Relaxed structures: P-6m2 WC(10-10) on P63/mmc Cd(10-10)

2 cells of WC(10-10) on 1 of Cd(10-10), with [1-210] along [1-210]; the film is strained by +2.6% and −2.1% in the plane and −0.1% along its normal. The learned potential PET-MAD placed the film on the substrate, for up to three pairs of terminations. DFT then relaxed up to 6 Å on each side of the interface, with the rest of the substrate held and the rest of the film rigid, and the same atoms of each slab alone.

The interface (10 C, 10 Cd and 10 W atoms), relaxed in r2SCAN+rVV10:
30
Lattice="2.9809 0 0 0 5.5486 0 0 0 38.4" pbc="T T F"
Cd 0.009 4.15 7.372
Cd 1.494 1.382 7.843
Cd 1.49 4.161 10.004
Cd 2.98 1.391 10.658
Cd 0 4.162 12.532
Cd 1.49 1.387 13.393
Cd 1.485 4.162 15.274
Cd 2.976 1.391 15.897
Cd 2.971 4.104 17.966
Cd 1.481 1.321 18.317
C 2.949 1.328 20.33
C 2.951 4.101 20.284
W 1.46 2.723 21.014
W 1.46 5.483 21.014
C 1.459 1.329 22.697
C 1.46 4.103 22.694
W 2.95 2.715 23.521
W 2.95 5.491 23.521
C 2.951 1.328 25.2
C 2.951 4.103 25.2
W 1.458 2.717 26.031
W 1.458 5.492 26.031
C 1.456 1.329 27.712
C 1.456 4.103 27.712
W 2.946 2.719 28.559
W 2.946 5.493 28.559
C 2.94 1.329 30.269
C 2.94 4.103 30.269
W 1.449 2.717 30.983
W 1.449 5.491 30.983

The slab of P63/mmc Cd(10-10) alone (10 Cd atoms), relaxed in r2SCAN+rVV10:
10
Lattice="2.9809 0 0 0 5.5486 0 0 0 25.6" pbc="T T F"
Cd 0.009 4.15 7.236
Cd 1.494 1.382 7.707
Cd 1.49 4.161 9.868
Cd 2.98 1.391 10.523
Cd 0 4.162 12.396
Cd 1.49 1.387 13.257
Cd 1.49 4.079 15.248
Cd 2.979 1.29 15.761
Cd 2.978 3.433 17.998
Cd 1.488 0.55 18.283

The strained slab of P-6m2 WC(10-10) alone (10 C and 10 W atoms), relaxed in r2SCAN+rVV10:
20
Lattice="2.9809 0 0 0 5.5486 0 0 0 24" pbc="T T F"
C 2.948 1.337 6.701
C 2.948 4.112 6.701
W 1.458 2.724 7.296
W 1.458 5.499 7.296
C 1.458 1.337 9.007
C 1.458 4.112 9.007
W 2.949 2.724 9.825
W 2.949 5.499 9.825
C 2.95 1.337 11.502
C 2.95 4.111 11.502
W 1.456 2.726 12.333
W 1.456 5.5 12.333
C 1.455 1.337 14.013
C 1.455 4.112 14.013
W 2.945 2.727 14.861
W 2.945 5.501 14.861
C 2.938 1.337 16.571
C 2.938 4.111 16.571
W 1.448 2.725 17.285
W 1.448 5.5 17.285
